Relaxed structures from a DFT study of these cases:
- a (001) superlattice of perovskite SrTiO3 and CaZrO3; 1 and 1 cation planes in turn, stress-free
- perovskite CaZrO3; stress-free

They can include metastable forms, forms that only their symmetry keeps from distorting, and reference structures, such as a clean host or a free molecule. Many lattices were held, and may come from another functional. Learned potentials proposed many of the starting structures, and made any amorphous part.

A crystal, started in the perovskite structure (4 Ca, 24 O, 4 Sr, 4 Ti and 4 Zr atoms), loosely relaxed in PBEsol with the lattice free:
40
Lattice="7.9238 -0.0123 -0.0471 -0.0123 7.9029 -0.0016 -0.047 -0.0016 7.9002" pbc="T T T"
Sr 0.106 0.014 0.041
O 5.734 5.63 0.049
O 2.226 1.682 0.062
O 5.72 2.236 0.059
O 2.241 6.167 0.061
Sr 3.886 3.969 0.218
Sr 7.795 3.967 0.179
O 1.912 3.909 1.692
O 0.052 1.781 1.769
O 0.063 6.108 1.759
O 5.771 7.854 1.75
Ti 1.887 2.059 1.983
Ti 5.882 2.072 2.025
Ti 1.911 6.007 2.014
Ti 5.874 5.99 1.994
O 6.201 3.908 2.232
O 4.015 2.13 2.27
O 4.023 5.74 2.272
O 2.137 7.857 2.339
Ca 0.043 0.04 3.663
Ca 4.117 0.038 3.711
O 6.264 1.586 3.837
O 1.705 5.498 3.847
O 6.326 6.243 3.835
O 1.694 2.331 3.857
Ca 3.65 3.969 3.901
Ca 7.772 3.976 4.032
O 5.482 3.943 5.358
O 3.909 1.471 5.55
O 3.909 6.417 5.51
O 1.324 7.895 5.625
Zr 1.936 1.966 5.897
Zr 5.889 1.982 5.864
Zr 1.935 5.935 5.887
Zr 5.888 5.917 5.853
O 7.874 2.48 6.078
O 2.508 3.946 6.062
O 7.876 5.403 6.074
O 6.2 -0.008 6.289
Sr 4.04 0.015 7.861

A crystal, started in the perovskite structure (CaSrTiZrO6), relaxed in PBEsol with the lattice free:
{"group": "Pc", "cell": {"a": 7.892, "b": 5.574, "c": 5.638, "beta": 90.39}, "sites": [["Ca", "2a", 0.5075, 0.2478, 0.5486], ["O", "2a", 0.2241, 0.434, 0.6846], ["O", "2a", 0.302, 0.0597, 0.3087], ["O", "2a", 0.5106, 0.334, 0.967], ["O", "2a", 0.7088, 0.0231, 0.2602], ["O", "2a", 0.7775, 0.4856, 0.724], ["O", "2a", 0.9901, 0.1933, 0.0033], ["Sr", "2a", 0.9803, 0.2508, 0.4865], ["Ti", "2a", 0.7403, 0.2551, 0.0226], ["Zr", "2a", 0.2514, 0.2509, 0.0034]]}

A crystal, started in the perovskite structure (CaSrTiZrO6), relaxed in r2SCAN+rVV10 with the lattice free:
{"group": "Pc", "cell": {"a": 7.907, "b": 5.588, "c": 5.644, "beta": 90.3}, "sites": [["Ca", "2a", 0.5094, 0.2482, 0.546], ["O", "2a", 0.224, 0.4354, 0.6864], ["O", "2a", 0.2999, 0.0607, 0.3102], ["O", "2a", 0.5107, 0.332, 0.968], ["O", "2a", 0.7088, 0.0243, 0.2609], ["O", "2a", 0.7762, 0.4853, 0.7233], ["O", "2a", 0.9893, 0.1944, 0.0028], ["Sr", "2a", 0.9815, 0.251, 0.486], ["Ti", "2a", 0.7408, 0.255, 0.0221], ["Zr", "2a", 0.252, 0.2509, 0.0034]]}

A crystal, started in the perovskite structure (CaSrTiZrO6), relaxed in LDA with the lattice free:
{"group": "Pc", "cell": {"a": 7.832, "b": 5.513, "c": 5.574, "beta": 90.34}, "sites": [["Ca", "2a", 0.5082, 0.2467, 0.5494], ["O", "2a", 0.2239, 0.4301, 0.681], ["O", "2a", 0.3048, 0.0606, 0.3096], ["O", "2a", 0.5105, 0.3368, 0.9671], ["O", "2a", 0.708, 0.0233, 0.2644], ["O", "2a", 0.7774, 0.4835, 0.725], ["O", "2a", 0.9896, 0.1931, 0.005], ["Sr", "2a", 0.979, 0.2512, 0.4845], ["Ti", "2a", 0.7397, 0.255, 0.0197], ["Zr", "2a", 0.2515, 0.2511, 0.0033]]}
